Relaxed crystal structures

Ba4Zn3Ga5 (P-6m2), relaxed in r2SCAN:
{"group": "P-6m2", "cell": {"a": 4.402, "c": 20.513}, "sites": [["Ba", "2g", 0, 0, 0.1253], ["Ba", "2g", 0, 0, 0.3747], ["Zn", "1c", "1/3", "2/3", 0], ["Zn", "2i", "2/3", "1/3", 0.2502], ["Ga", "1d", "1/3", "2/3", 0.5], ["Ga", "1e", "2/3", "1/3", 0], ["Ga", "1f", "2/3", "1/3", 0.5], ["Ga", "2h", "1/3", "2/3", 0.2501]]}

BaOs2Si2 (Fddd), relaxed in r2SCAN:
{"group": "Fddd", "origin": 1, "cell": {"a": 6.49, "b": 10.366, "c": 12.191}, "sites": [["Ba", "8a", 0, 0, 0], ["Os", "16g", 0, 0, 0.3744], ["Si", "16f", 0, 0.3239, 0]]}

BaOs2Si2 (Fddd), relaxed in revTPSS:
{"group": "Fddd", "origin": 1, "cell": {"a": 6.342, "b": 10.327, "c": 12.286}, "sites": [["Ba", "8a", 0, 0, 0], ["Os", "16g", 0, 0, 0.3767], ["Si", "16f", 0, 0.3221, 0]]}

BaIr2Be2 (Fddd), relaxed in r2SCAN:
{"group": "Fddd", "origin": 1, "cell": {"a": 6.15, "b": 9.993, "c": 11.607}, "sites": [["Ba", "8a", 0, 0, 0], ["Ir", "16g", 0, 0, 0.3747], ["Be", "16f", 0, 0.3263, 0]]}

BaRu2Si2 (Fddd), relaxed in r2SCAN:
{"group": "Fddd", "origin": 1, "cell": {"a": 6.471, "b": 10.394, "c": 12.095}, "sites": [["Ba", "8a", 0, 0, 0], ["Ru", "16g", 0, 0, 0.3738], ["Si", "16f", 0, 0.3261, 0]]}

BaIr2Si2 (P21/c), relaxed in r2SCAN:
{"group": "P2_1/c", "cell": {"a": 7.922, "b": 6.726, "c": 7.725, "beta": 91.83}, "sites": [["Ba", "4e", 0.2345, 0.8824, 0.4969], ["Ir", "4e", 0.6212, 0.8954, 0.1142], ["Ir", "4e", 0.8623, 0.667, 0.3295], ["Si", "4e", 0.5634, 0.8512, 0.8136], ["Si", "4e", 0.9264, 0.9199, 0.1283]]}

BaRe2Si2 (Fddd), relaxed in r2SCAN:
{"group": "Fddd", "origin": 1, "cell": {"a": 6.784, "b": 10.552, "c": 11.971}, "sites": [["Ba", "8a", 0, 0, 0], ["Re", "16g", 0, 0, 0.3805], ["Si", "16f", 0, 0.3121, 0]]}

BaOs2As2 (I4/mmm), relaxed in revTPSS:
{"group": "I4/mmm", "cell": {"a": 4.118, "c": 12.441}, "sites": [["Ba", "2a", 0, 0, 0], ["Os", "4d", 0, 0.5, 0.25], ["As", "4e", 0, 0, 0.3547]]}

Ba2Os3Si5 (Ibam), relaxed in r2SCAN:
{"group": "Ibam", "cell": {"a": 10.245, "b": 12.313, "c": 5.921}, "sites": [["Ba", "8j", 0.2657, 0.3678, 0], ["Os", "8j", 0.1031, 0.1391, 0], ["Os", "4b", 0.5, 0, 0.25], ["Si", "4a", 0, 0, 0.25], ["Si", "8g", 0, 0.2778, 0.25], ["Si", "8j", 0.3524, 0.1008, 0]]}

BaOs2Si2 (I4/mmm), relaxed in r2SCAN:
{"group": "I4/mmm", "cell": {"a": 4.274, "c": 11.217}, "sites": [["Ba", "2a", 0, 0, 0], ["Os", "4d", 0, 0.5, 0.25], ["Si", "4e", 0, 0, 0.341]]}

BaOs2Si2 (Pnma), relaxed in r2SCAN:
{"group": "Pnma", "cell": {"a": 9.568, "b": 4.036, "c": 10.404}, "sites": [["Ba", "4c", 0.2527, 0.75, 0.3327], ["Os", "4c", 0.0267, 0.25, 0.1109], ["Os", "4c", 0.4023, 0.75, 0.0458], ["Si", "4c", 0.472, 0.25, 0.1571], ["Si", "4c", 0.1454, 0.75, 0.0555]]}
